Relaxed surfaces of ZnAl2Te4 (I-4)

Miller indices refer to the conventional cell with roughly a = 5.9 Å, c = 11.8 Å. A slab's termination, or an adsorbate's site, needn't be the most stable one. Unless it was free, the lattice is the bulk crystal's, which may come from another functional.

A (100) slab (8 Al, 16 Te and 4 Zn atoms), relaxed in r2SCAN+rVV10:
28
Lattice="5.9063 0 0 0 11.6394 0 0 0 26.3078" pbc="T T F"
Te 4.356 1.32 6.804
Te 1.534 4.465 6.895
Al 2.992 2.837 8.307
Zn 5.534 0.481 8.844
Al 0.402 5.357 8.932
Te 1.562 7.419 9.985
Te 4.343 10.073 10.014
Te 1.492 1.637 10.187
Te 4.41 4.207 10.166
Zn 2.971 5.86 11.637
Al 2.934 11.623 11.602
Al 5.896 8.736 11.656
Te 4.507 1.546 13.04
Te 1.378 4.285 13.074
Te 1.575 10.105 13.234
Te 4.352 7.365 13.268
Zn 5.888 0.04 14.67
Al 2.963 2.916 14.651
Al 0.019 5.803 14.706
Te 1.461 7.457 16.12
Te 4.449 10.027 16.142
Te 1.391 1.599 16.323
Te 4.516 4.253 16.294
Al 2.552 11.177 17.376
Zn 3.326 6.301 17.464
Al 5.867 8.657 18.001
Te 1.419 10.284 19.413
Te 4.503 7.14 19.503

A (100) slab (12 Al, 24 Te and 6 Zn atoms), relaxed in r2SCAN+rVV10 with the first 18 atoms held:
42
Lattice="5.9063 0 0 0 11.6394 0 0 0 32.2141" pbc="T T F"
Te 4.518 1.57 13.036
Te 1.359 4.25 13.066
Te 1.594 10.07 13.242
Te 4.342 7.389 13.272
Zn 0 0 14.63
Al 2.953 2.91 14.63
Al 0 5.82 14.63
Te 1.565 7.389 15.989
Te 4.312 10.07 16.019
Te 1.389 1.57 16.225
Te 4.547 4.25 16.195
Al 2.953 0 17.584
Zn 2.953 5.82 17.584
Al 0 8.73 17.584
Te 4.518 1.57 18.943
Te 1.359 4.25 18.972
Te 1.594 10.07 19.148
Te 4.342 7.389 19.178
Te 4.346 1.315 6.81
Te 1.536 4.461 6.901
Al 2.988 2.832 8.316
Zn 5.531 0.477 8.844
Al 0.398 5.354 8.933
Te 1.564 7.408 9.989
Te 4.339 10.076 10.019
Te 1.488 1.623 10.192
Te 4.408 4.21 10.17
Al 5.901 8.739 11.645
Al 2.944 11.631 11.622
Zn 2.958 5.844 11.654
Zn 5.901 0.024 20.56
Al 2.958 2.919 20.569
Al 0.009 5.811 20.593
Te 1.465 7.442 22.022
Te 4.452 10.03 22.044
Te 1.389 1.589 22.225
Te 4.52 4.256 22.195
Al 2.555 11.174 23.281
Zn 3.329 6.296 23.37
Al 5.872 8.651 23.898
Te 1.417 10.281 25.314
Te 4.513 7.134 25.404
